Relaxed crystal structures

NaHoO2 (C2/c), relaxed in r2SCAN+rVV10:
{"group": "C2/c", "cell": {"a": 6.577, "b": 13.087, "c": 5.858, "beta": 123.25}, "sites": [["Na", "4e", 0, 0.0558, 0.25], ["Na", "4e", 0, 0.8197, 0.25], ["Ho", "4e", 0, 0.3068, 0.25], ["Ho", "4e", 0, 0.5673, 0.25], ["O", "8f", 0.2086, 0.4367, 0.2115], ["O", "8f", 0.231, 0.3119, 0.7127]]}

ZnBeO2 (I-42d), relaxed in r2SCAN+rVV10:
{"group": "I-42d", "cell": {"a": 4.255, "c": 7.901}, "sites": [["Zn", "4a", 0, 0, 0], ["Be", "4b", 0, 0, 0.5], ["O", "8d", 0.3121, 0.25, 0.125]]}

ZnBeO2 (Pna21), relaxed in r2SCAN+rVV10:
{"group": "Pna2_1", "cell": {"a": 5.037, "b": 5.962, "c": 4.777}, "sites": [["Zn", "4a", 0.0895, 0.623, 0.995], ["Be", "4a", 0.071, 0.1251, -0.0018], ["O", "4a", 0.0511, 0.0959, 0.3409], ["O", "4a", 0.1102, 0.6535, 0.4074]]}
